Relaxed structures from a DFT study of interstitial Cu at the coherent twin boundary on (111) in GaAs (F-43m); a rotation twin

They can include metastable forms, forms that only their symmetry keeps from distorting, and reference structures, such as a clean host or a free molecule. Many lattices were held, and may come from another functional. Learned potentials proposed many of the starting structures, and made any amorphous part.

A periodic cell with the fault and a point defect at one site (120 As, 1 Cu and 120 Ga atoms, charge +1), relaxed in r2SCAN:
241
Lattice="12.0318 -6.9465 0 0 13.8931 0 0 0 32.7749" pbc="T T T"
As 6.019 -3.474 2.433
As 10.026 -3.472 2.432
As 0.003 -0.001 2.432
As 4.015 -0.001 2.433
As 8.025 0 2.434
As 2.009 3.474 2.433
As 6.022 3.475 2.431
As 10.03 3.472 2.434
As 0.003 6.946 2.434
As 4.014 6.946 2.434
As 8.025 6.947 2.434
As 2.009 10.416 2.433
Ga 8.024 -4.632 3.247
Ga 6.021 -1.159 3.244
Ga 10.03 -1.157 3.247
Ga 0 2.317 3.237
Ga 4.018 2.317 3.236
Ga 8.025 2.315 3.247
Ga 2.009 5.79 3.245
Ga 6.02 5.789 3.247
Ga 10.029 5.788 3.244
Ga 0.003 9.261 3.247
Ga 4.015 9.261 3.247
Ga 2.009 12.732 3.237
As 8.022 -4.631 5.706
As 12.019 -4.623 5.7
As 6.021 -1.159 5.703
As 10.027 -1.157 5.706
As 4.027 2.324 5.699
As 8.024 2.315 5.706
As 2.008 5.792 5.704
As 6.019 5.79 5.706
As 10.025 5.787 5.703
As 0.002 9.26 5.706
As 4.013 9.261 5.706
As 2.007 12.719 5.7
Ga 2.008 1.159 6.429
Ga 4.021 -2.319 6.524
Ga 8.025 -2.316 6.526
Ga 6.024 1.153 6.524
Ga 10.029 1.158 6.527
Ga 0.004 4.64 6.524
Ga 4.012 4.639 6.525
Ga 8.021 4.63 6.526
Ga 12.026 4.628 6.523
Ga 2.007 8.106 6.526
Ga 6.018 8.105 6.527
Ga 10.022 8.099 6.524
As 4.022 -2.322 8.998
As 8.021 -2.316 8.999
As 6.024 1.15 8.999
As 2 1.153 8.952
As 10.025 1.157 9.001
As 0 4.644 8.999
As 4.007 4.641 8.999
As 8.019 4.63 8.999
As 12.017 4.624 8.998
As 2.004 8.104 9
As 6.014 8.103 9.001
As 10.012 8.095 8.998
Ga 8.014 -4.628 9.821
Ga 11.995 -4.614 9.798
Ga 6.019 -1.161 9.824
Ga 10.02 -1.156 9.821
Ga 4.037 2.33 9.802
Ga 8.023 2.318 9.82
Ga 2.004 5.794 9.824
Ga 6.019 5.789 9.82
Ga 10.02 5.785 9.825
Ga -0.001 9.255 9.821
Ga 4.009 9.256 9.821
Ga 2.003 12.695 9.796
Cu 2.007 1.183 11.444
As 11.986 -4.609 12.297
As 6.023 -1.163 12.277
As 10.023 -1.143 12.277
As 4.049 2.338 12.3
As 8.03 2.312 12.276
As 12.021 2.31 12.277
As 2.003 5.799 12.277
As 6.014 5.804 12.276
As 10.013 5.783 12.277
As 4.016 9.257 12.277
As 8.007 9.259 12.277
As 2.001 12.7 12.292
Ga 9.951 -3.429 13.138
Ga 4.039 -0.018 13.133
Ga 8.016 0.004 13.114
Ga 12.029 -0.002 13.115
Ga 2 3.506 13.132
Ga 6.085 3.518 13.136
Ga 10.027 3.473 13.114
Ga 4.007 6.946 13.114
Ga 11.997 6.931 13.131
Ga 8.02 6.95 13.114
Ga 2.002 10.348 13.134
Ga 6.009 10.421 13.116
As 12.029 -6.945 15.574
As 6.014 -3.473 15.565
As 10.022 -3.472 15.577
As 4.006 0.002 15.575
As 8.02 0.001 15.563
As 12.029 0.003 15.564
As 2.002 3.472 15.574
As 6.014 3.475 15.576
As 10.022 3.473 15.563
As 4.008 6.95 15.563
As 8.016 6.947 15.563
As 2.002 10.421 15.575
Ga 4.012 -2.317 16.391
Ga 8.013 -2.311 16.393
Ga 12.029 -2.309 16.39
Ga 2.001 1.158 16.393
Ga 6.018 1.155 16.389
Ga 10.023 1.159 16.388
Ga 4.007 4.638 16.389
Ga 8.023 4.635 16.392
Ga 12.022 4.629 16.389
Ga 2.002 8.101 16.392
Ga 6.012 8.105 16.388
Ga 10.017 8.101 16.389
As 10.023 -5.788 18.838
As 4.008 -2.315 18.839
As 8.017 -2.314 18.841
As 12.029 -2.314 18.839
As 2.002 1.158 18.841
As 6.014 1.159 18.838
As 10.024 1.159 18.837
As 4.008 4.632 18.838
As 8.019 4.632 18.84
As 12.028 4.631 18.838
As 2.003 8.105 18.84
As 6.013 8.105 18.837
Ga 12.027 -4.63 19.657
Ga 6.012 -1.157 19.659
Ga 10.023 -1.156 19.658
Ga 4.009 2.317 19.657
Ga 8.019 2.316 19.658
Ga 12.028 2.315 19.658
Ga 2.003 5.789 19.658
Ga 6.013 5.79 19.658
Ga 10.024 5.79 19.659
Ga 4.008 9.262 19.658
Ga 8.017 9.263 19.658
Ga 2.002 12.735 19.658
As 8.019 -4.631 22.107
As 12.03 -4.631 22.106
As 2.004 -1.158 22.107
As 6.014 -1.158 22.108
As 10.025 -1.157 22.107
As 4.009 2.316 22.106
As 8.02 2.316 22.107
As 12.03 2.316 22.107
As 2.004 5.789 22.107
As 6.015 5.789 22.106
As 10.025 5.789 22.108
As 4.009 9.262 22.107
Ga 12.03 -6.946 22.93
Ga 10.024 -3.473 22.93
Ga 4.009 0 22.93
Ga 8.02 0 22.93
Ga 12.03 0 22.93
Ga 2.004 3.473 22.93
Ga 6.014 3.473 22.93
Ga 10.025 3.473 22.93
Ga 4.009 6.946 22.93
Ga 8.019 6.947 22.93
Ga 2.004 10.419 22.93
Ga 6.014 10.419 22.931
As 6.017 -3.473 25.396
As 10.027 -3.473 25.395
As 0.001 0 25.396
As 4.011 0 25.395
As 8.022 0 25.396
As 2.006 3.473 25.395
As 6.017 3.473 25.395
As 10.027 3.473 25.396
As 0.001 6.947 25.396
As 4.011 6.946 25.396
As 8.022 6.946 25.396
As 2.006 10.42 25.395
Ga 8.023 -4.631 26.214
Ga 2.007 -1.158 26.214
Ga 6.017 -1.158 26.214
Ga 10.028 -1.158 26.214
Ga 0.001 2.316 26.214
Ga 4.012 2.316 26.213
Ga 8.023 2.316 26.214
Ga 2.007 5.789 26.214
Ga 6.017 5.789 26.214
Ga 10.028 5.789 26.214
Ga 0.001 9.262 26.214
Ga 4.012 9.262 26.214
As 8.024 -4.631 28.667
As 2.008 -1.158 28.667
As 6.019 -1.158 28.667
As 10.029 -1.158 28.667
As 0.003 2.315 28.666
As 4.014 2.315 28.666
As 8.024 2.316 28.667
As 2.008 5.789 28.666
As 6.019 5.789 28.667
As 10.03 5.789 28.666
As 0.003 9.262 28.667
As 4.014 9.262 28.667
Ga 10.03 -5.789 29.48
Ga 4.014 -2.316 29.481
Ga 8.024 -2.315 29.48
Ga 2.009 1.158 29.48
Ga 6.019 1.158 29.48
Ga 10.03 1.158 29.481
Ga 0.003 4.631 29.48
Ga 4.014 4.631 29.48
Ga 8.025 4.631 29.48
Ga 2.008 8.104 29.48
Ga 6.019 8.104 29.48
Ga 0.003 11.578 29.48
As 10.03 -5.789 31.937
As 4.015 -2.316 31.937
As 8.025 -2.315 31.937
As 2.009 1.158 31.936
As 6.02 1.158 31.937
As 10.03 1.158 31.937
As 0.004 4.631 31.937
As 4.014 4.631 31.937
As 8.026 4.631 31.937
As 2.009 8.103 31.937
As 6.02 8.104 31.937
As 0.004 11.577 31.937
Ga 6.02 -3.474 32.75
Ga 10.03 -3.473 32.749
Ga 0.004 0 32.748
Ga 4.015 0 32.749
Ga 2.009 3.473 32.749
Ga 6.021 3.474 32.747
Ga 0.004 6.947 32.75
Ga 2.01 10.419 32.749
Ga 8.026 0 32.75
Ga 10.031 3.473 32.751
Ga 4.015 6.946 32.751
Ga 8.025 6.947 32.751

A periodic cell with the fault and a point defect at one site (120 As, 1 Cu and 120 Ga atoms, charge +1), relaxed in r2SCAN:
241
Lattice="12.0318 -6.9465 0 0 13.8931 0 0 0 32.7749" pbc="T T T"
As 6.016 -3.473 2.435
As 10.016 -3.465 2.434
As 4.009 -0.013 2.434
As 8.02 0.001 2.434
As 12.02 0.006 2.434
As 2.005 3.473 2.384
As 6.027 3.481 2.434
As 10.027 3.474 2.435
As 8.023 6.948 2.434
As 4.023 6.952 2.434
As 2.005 10.419 2.434
As 0.001 13.88 2.433
Ga 12.001 -4.648 3.231
Ga 4.042 2.298 3.231
Ga 2.006 5.826 3.232
Ga 6.021 -1.159 3.253
Ga 10.021 -1.154 3.256
Ga 8.026 2.313 3.253
Ga 6.022 5.792 3.256
Ga 10.022 5.787 3.253
Ga 0.001 9.268 3.253
Ga 4.011 9.268 3.253
Ga 8.017 9.26 3.253
Ga 2.005 12.73 3.256
Cu 2.013 3.485 4.876
As 8.011 -4.625 5.709
As 11.999 -4.649 5.729
As 6.017 -1.168 5.709
As 10.016 -1.151 5.709
As 4.047 2.294 5.73
As 8.033 2.322 5.709
As 12.022 2.323 5.71
As 2.005 5.835 5.732
As 6.026 5.795 5.709
As 10.026 5.778 5.71
As 4.022 9.271 5.709
As 2.005 12.724 5.709
Ga 4.013 -2.311 6.554
Ga 8.023 -2.317 6.553
Ga 12.002 -2.295 6.571
Ga 2.007 1.122 6.571
Ga 6.086 1.12 6.575
Ga 10.03 1.158 6.554
Ga 8.021 4.63 6.554
Ga 4.042 4.65 6.572
Ga 6.015 8.105 6.554
Ga 9.961 8.067 6.574
Ga 2.007 8.188 6.576
Ga -0.001 11.581 6.554
As 4.011 -2.314 9.016
As 8.022 -2.316 9.015
As 2.005 1.158 9.026
As 6.019 1.156 9.027
As 10.027 1.158 9.016
As 0 4.631 9.026
As 4.011 4.631 9.026
As 8.02 4.631 9.015
As 2.005 8.108 9.028
As 6.015 8.105 9.016
As 10.024 8.103 9.027
As 0 11.578 9.016
Ga 8.016 -4.629 9.844
Ga 6.016 -1.164 9.844
Ga 10.022 -1.155 9.844
Ga -0.001 2.315 9.843
Ga 4.011 2.315 9.843
Ga 8.026 2.318 9.844
Ga 12.026 2.319 9.845
Ga 2.005 5.789 9.843
Ga 6.02 5.792 9.844
Ga 10.026 5.783 9.844
Ga 4.015 9.266 9.845
Ga 2.005 12.73 9.844
As 8.021 -4.631 12.291
As 2.006 -1.158 12.291
As 6.017 -1.158 12.291
As 10.027 -1.157 12.29
As -0.001 2.315 12.29
As 4.012 2.315 12.29
As 8.022 2.316 12.291
As 2.005 5.79 12.29
As 6.016 5.789 12.29
As 10.026 5.788 12.291
As 0 9.263 12.291
As 4.012 9.263 12.292
Ga 6.016 -3.473 13.112
Ga 10.026 -3.473 13.109
Ga 0 -0.001 13.11
Ga 4.011 -0.001 13.109
Ga 8.021 0 13.11
Ga 2.005 3.473 13.107
Ga 6.017 3.474 13.11
Ga 10.026 3.473 13.111
Ga -0.001 6.947 13.11
Ga 4.011 6.947 13.109
Ga 8.021 6.947 13.11
Ga 2.005 10.42 13.11
As 6.017 -3.473 15.562
As 10.027 -3.473 15.559
As 0 0 15.56
As 4.011 0 15.559
As 8.022 0 15.56
As 2.006 3.474 15.558
As 6.016 3.473 15.56
As 10.027 3.474 15.561
As 0 6.947 15.56
As 4.011 6.947 15.559
As 8.022 6.947 15.56
As 2.006 10.42 15.56
Ga 10.027 -5.788 16.378
Ga 4.011 -2.315 16.378
Ga 8.022 -2.315 16.378
Ga 2.005 1.158 16.377
Ga 6.016 1.158 16.378
Ga 10.026 1.158 16.378
Ga 0 4.631 16.377
Ga 4.011 4.631 16.377
Ga 8.021 4.631 16.378
Ga 2.005 8.105 16.378
Ga 6.016 8.104 16.378
Ga 0 11.578 16.378
As 10.027 -5.788 18.83
As 4.011 -2.315 18.83
As 8.022 -2.315 18.83
As 2.005 1.158 18.83
As 6.016 1.158 18.83
As 10.026 1.158 18.83
As 0 4.631 18.83
As 4.01 4.631 18.83
As 8.021 4.631 18.83
As 2.005 8.105 18.83
As 6.016 8.104 18.83
As 0 11.578 18.83
Ga 8.021 -4.631 19.646
Ga 2.005 -1.157 19.646
Ga 6.016 -1.158 19.646
Ga 10.027 -1.158 19.646
Ga 0 2.316 19.646
Ga 4.01 2.316 19.646
Ga 8.021 2.316 19.646
Ga 2.005 5.789 19.646
Ga 6.015 5.789 19.646
Ga 10.026 5.789 19.646
Ga 0 9.262 19.646
Ga 4.01 9.262 19.646
As 8.021 -4.631 22.099
As 2.005 -1.158 22.099
As 6.015 -1.158 22.099
As 10.026 -1.158 22.099
As -0.001 2.316 22.099
As 4.01 2.316 22.099
As 8.021 2.316 22.099
As 2.005 5.789 22.099
As 6.015 5.789 22.099
As 10.026 5.789 22.099
As -0.001 9.262 22.099
As 4.01 9.262 22.099
Ga 12.031 -6.947 22.918
Ga 6.015 -3.473 22.919
Ga 10.025 -3.473 22.919
Ga 4.01 0 22.919
Ga 8.02 0 22.919
Ga 2.004 3.473 22.919
Ga 6.015 3.473 22.918
Ga 10.025 3.473 22.919
Ga -0.001 6.946 22.918
Ga 4.009 6.946 22.919
Ga 8.02 6.947 22.919
Ga 2.004 10.42 22.919
As 6.016 -3.473 25.389
As 10.026 -3.473 25.389
As -0.001 0 25.388
As 4.01 0 25.389
As 8.02 0.001 25.388
As 2.005 3.473 25.389
As 6.016 3.473 25.388
As 10.026 3.473 25.389
As 0 6.947 25.388
As 4.01 6.947 25.389
As 8.022 6.947 25.388
As 2.005 10.419 25.389
Ga 8.021 -4.631 26.204
Ga 2.005 -1.158 26.202
Ga 6.016 -1.158 26.204
Ga 10.026 -1.157 26.202
Ga 0 2.315 26.203
Ga 4.011 2.316 26.203
Ga 8.021 2.316 26.204
Ga 2.005 5.789 26.203
Ga 6.017 5.789 26.202
Ga 10.027 5.789 26.204
Ga 0 9.262 26.204
Ga 4.011 9.262 26.204
As 8.021 -4.631 28.661
As 12.03 -4.632 28.66
As 6.016 -1.158 28.661
As 10.023 -1.156 28.659
As 4.011 2.315 28.66
As 8.021 2.316 28.661
As 2.005 5.79 28.66
As 6.019 5.791 28.659
As 10.026 5.788 28.661
As 0 9.262 28.661
As 4.01 9.262 28.661
As 2.005 12.732 28.659
Ga 10.026 -5.789 29.473
Ga 4.012 -2.315 29.474
Ga 8.02 -2.316 29.474
Ga 12.029 -2.314 29.464
Ga 2.005 1.155 29.464
Ga 6.017 1.158 29.473
Ga 10.027 1.159 29.474
Ga 4.014 4.633 29.464
Ga 8.022 4.631 29.474
Ga 2.005 8.106 29.473
Ga 6.016 8.106 29.474
Ga -0.001 11.578 29.474
As 4.011 -2.316 31.934
As 8.02 -2.315 31.934
As 12.018 -2.307 31.928
As 2.005 1.143 31.928
As 6.019 1.156 31.933
As 10.026 1.159 31.934
As 4.025 4.639 31.928
As 8.023 4.631 31.934
As 2.006 8.108 31.934
As 6.017 8.106 31.934
As 10.024 8.103 31.933
As 0 11.577 31.934
Ga 6.016 -3.473 32.749
Ga 10.021 -3.478 32.748
Ga 4.018 -0.002 32.748
Ga 8.024 -0.001 32.749
Ga 2.006 3.475 32.655
Ga 6.023 3.469 32.747
Ga 8.019 6.946 32.749
Ga 12.025 6.944 32.747
Ga 0.001 6.955 32.747
Ga 4.01 6.955 32.748
Ga 2.006 10.423 32.749
Ga 10.027 3.474 32.75

A periodic cell with the fault and a point defect at one site (120 As, 1 Cu and 120 Ga atoms, charge +1), relaxed in r2SCAN:
241
Lattice="12.0318 -6.9465 0 0 13.8931 0 0 0 32.7749" pbc="T T T"
As 10.02 -3.476 2.431
As 4.005 -0.009 2.425
As 8.015 -0.002 2.429
As 12.021 -0.001 2.425
As 1.999 3.47 2.429
As 6.011 3.47 2.43
As 10.022 3.473 2.429
As 4.005 6.944 2.43
As 8.015 6.943 2.433
As 12.026 6.943 2.431
As 2 10.415 2.43
As 6.013 10.416 2.429
Ga 12.025 -4.635 3.24
Ga 6.011 -1.162 3.24
Ga 10.019 -1.161 3.241
Ga 4.005 2.306 3.228
Ga 8.019 2.314 3.239
Ga 12.026 2.314 3.24
Ga 1.994 5.789 3.228
Ga 6.01 5.785 3.243
Ga 10.021 5.787 3.245
Ga 4.008 9.261 3.239
Ga 8.017 9.258 3.246
Ga 1.998 12.73 3.241
As 12.023 -4.636 5.7
As 6.009 -1.163 5.699
As 10.013 -1.16 5.7
As 4.002 2.287 5.69
As 8.022 2.315 5.698
As 12.024 2.313 5.699
As 1.976 5.795 5.69
As 6.011 5.787 5.708
As 10.019 5.788 5.704
As 4.011 9.263 5.698
As 8.017 9.256 5.705
As 1.996 12.725 5.7
Ga 3.981 4.614 6.425
Ga 8.012 -2.322 6.523
Ga 12.013 -2.322 6.515
Ga 1.99 1.145 6.514
Ga 6.023 1.153 6.509
Ga 10.023 1.154 6.523
Ga 8.019 4.626 6.527
Ga 12.022 4.627 6.523
Ga 2.004 8.114 6.508
Ga 6.01 8.106 6.527
Ga 10.023 8.102 6.53
Ga 4.005 11.577 6.523
As 4.052 4.656 8.932
As 10.038 -5.781 9.005
As 4.013 -2.313 8.997
As 8.018 -2.319 8.996
As 12.016 -2.311 8.99
As 2 1.142 8.99
As 6.067 1.141 8.985
As 10.029 1.159 8.997
As 8.036 4.638 8.999
As 12.026 4.631 8.996
As 6.028 8.115 8.999
As 2.015 8.158 8.985
Ga 8.032 -4.627 9.827
Ga 6.017 -1.17 9.825
Ga 10.011 -1.152 9.816
Ga 4.05 2.226 9.763
Ga 0.011 2.322 9.83
Ga 8.042 2.332 9.835
Ga 12.02 2.323 9.825
Ga 6.047 5.807 9.821
Ga 10.035 5.798 9.827
Ga 1.949 5.869 9.763
Ga 4.034 9.274 9.834
Ga 2.001 12.719 9.816
Cu 3.159 4.136 11.109
As 12.014 -4.641 12.288
As 6.01 -1.163 12.279
As 9.986 -1.179 12.271
As 4.047 2.254 12.325
As 8.03 2.314 12.285
As 12.024 2.313 12.279
As 1.971 5.85 12.323
As 6.004 5.782 12.279
As 10.015 5.786 12.281
As 4.013 9.271 12.285
As 8.012 9.253 12.281
As 1.967 12.711 12.271
Ga 6.019 -3.476 13.114
Ga 10.008 -3.486 13.116
Ga 3.973 -0.102 13.127
Ga 8.003 0.003 13.114
Ga 11.926 0.018 13.125
Ga 6.041 3.473 13.126
Ga 10.026 3.477 13.113
Ga 8.014 6.943 13.11
Ga 12.011 6.937 13.117
Ga 4.022 6.97 13.125
Ga 1.998 10.403 13.114
Ga 1.948 3.44 13.198
As 6.016 -3.474 15.564
As 10.02 -3.478 15.564
As 4.006 -0.005 15.569
As 8.019 -0.002 15.563
As 12.026 -0.001 15.568
As 2.009 3.476 15.614
As 6.021 3.473 15.572
As 10.026 3.473 15.563
As 8.017 6.944 15.561
As 12.025 6.943 15.565
As 4.013 6.953 15.571
As 2.002 10.419 15.563
Ga 8.017 -2.316 16.388
Ga 12.013 -2.314 16.394
Ga 1.998 1.142 16.395
Ga 6.017 1.155 16.385
Ga 10.019 1.161 16.389
Ga 4.028 4.642 16.396
Ga 8.025 4.632 16.391
Ga 12.028 4.628 16.388
Ga 2.003 8.107 16.385
Ga 6.02 8.107 16.391
Ga 10.02 8.1 16.387
Ga 4.009 11.569 16.39
As 8.018 -2.317 18.837
As 12.027 -2.316 18.842
As 2.002 1.154 18.842
As 6.012 1.155 18.835
As 10.023 1.157 18.838
As 4.011 4.631 18.843
As 8.02 4.63 18.84
As 12.029 4.63 18.837
As 2.001 8.103 18.835
As 6.014 8.104 18.84
As 10.022 8.102 18.836
As 4.007 11.575 18.839
Ga 12.026 -4.634 19.657
Ga 6.013 -1.16 19.656
Ga 10.021 -1.158 19.659
Ga 4.008 2.313 19.656
Ga 8.017 2.314 19.655
Ga 12.028 2.314 19.656
Ga 2.002 5.788 19.656
Ga 6.016 5.789 19.66
Ga 10.025 5.787 19.658
Ga 4.007 9.259 19.656
Ga 8.019 9.261 19.658
Ga 2.002 12.731 19.659
As 12.028 -4.633 22.106
As 6.012 -1.159 22.105
As 10.022 -1.159 22.107
As 4.007 2.314 22.105
As 8.017 2.314 22.105
As 12.028 2.314 22.105
As 2.002 5.787 22.105
As 6.013 5.788 22.108
As 10.023 5.788 22.106
As 4.006 9.26 22.105
As 8.018 9.261 22.106
As 2.002 12.733 22.107
Ga 10.022 -3.475 22.929
Ga 4.007 -0.002 22.928
Ga 8.016 -0.002 22.929
Ga 12.028 -0.001 22.928
Ga 2.001 3.472 22.928
Ga 6.012 3.471 22.928
Ga 10.022 3.471 22.928
Ga 4.007 6.945 22.928
Ga 8.018 6.945 22.93
Ga 12.028 6.945 22.929
Ga 2.001 10.417 22.929
Ga 6.011 10.418 22.928
As 10.022 -3.475 25.394
As 4.006 -0.002 25.394
As 8.016 -0.002 25.394
As 12.027 -0.002 25.394
As 2.001 3.471 25.393
As 6.011 3.471 25.393
As 10.022 3.471 25.393
As 4.006 6.944 25.394
As 8.017 6.944 25.395
As 12.028 6.945 25.394
As 2.001 10.417 25.394
As 6.011 10.418 25.393
Ga 12.027 -4.633 26.211
Ga 6.012 -1.16 26.211
Ga 10.022 -1.159 26.211
Ga 4.006 2.314 26.211
Ga 8.017 2.314 26.211
Ga 12.027 2.314 26.211
Ga 2.001 5.787 26.211
Ga 6.012 5.787 26.211
Ga 10.023 5.787 26.212
Ga 4.007 9.26 26.211
Ga 8.017 9.26 26.212
Ga 2.001 12.733 26.211
As 12.027 -4.634 28.664
As 6.011 -1.16 28.664
As 10.022 -1.16 28.664
As 4.006 2.313 28.664
As 8.016 2.313 28.663
As 12.028 2.313 28.664
As 2.001 5.786 28.664
As 6.011 5.786 28.664
As 10.022 5.786 28.664
As 4.006 9.259 28.663
As 8.017 9.26 28.664
As 2.001 12.733 28.664
Ga 8.017 -2.318 29.477
Ga 12.027 -2.318 29.477
Ga 2.001 1.155 29.477
Ga 6.012 1.156 29.477
Ga 10.022 1.156 29.476
Ga 4.007 4.629 29.477
Ga 8.017 4.629 29.477
Ga 12.028 4.629 29.477
Ga 2.001 8.102 29.477
Ga 6.012 8.102 29.477
Ga 10.022 8.102 29.478
Ga 4.007 11.575 29.477
As 8.016 -2.318 31.934
As 12.025 -2.319 31.933
As 1.999 1.154 31.933
As 6.01 1.154 31.933
As 10.02 1.156 31.932
As 4.005 4.627 31.933
As 8.016 4.628 31.934
As 12.027 4.628 31.934
As 2 8.101 31.934
As 6.011 8.101 31.934
As 10.02 8.101 31.935
As 4.005 11.572 31.933
Ga 10.021 -3.477 32.747
Ga 4.005 -0.005 32.742
Ga 8.016 -0.003 32.746
Ga 12.025 -0.002 32.742
Ga 1.999 3.47 32.745
Ga 6.011 3.47 32.745
Ga 10.021 3.471 32.746
Ga 4.006 6.943 32.746
Ga 8.015 6.943 32.748
Ga 12.026 6.943 32.746
Ga 2 10.416 32.746
Ga 6.012 10.417 32.745
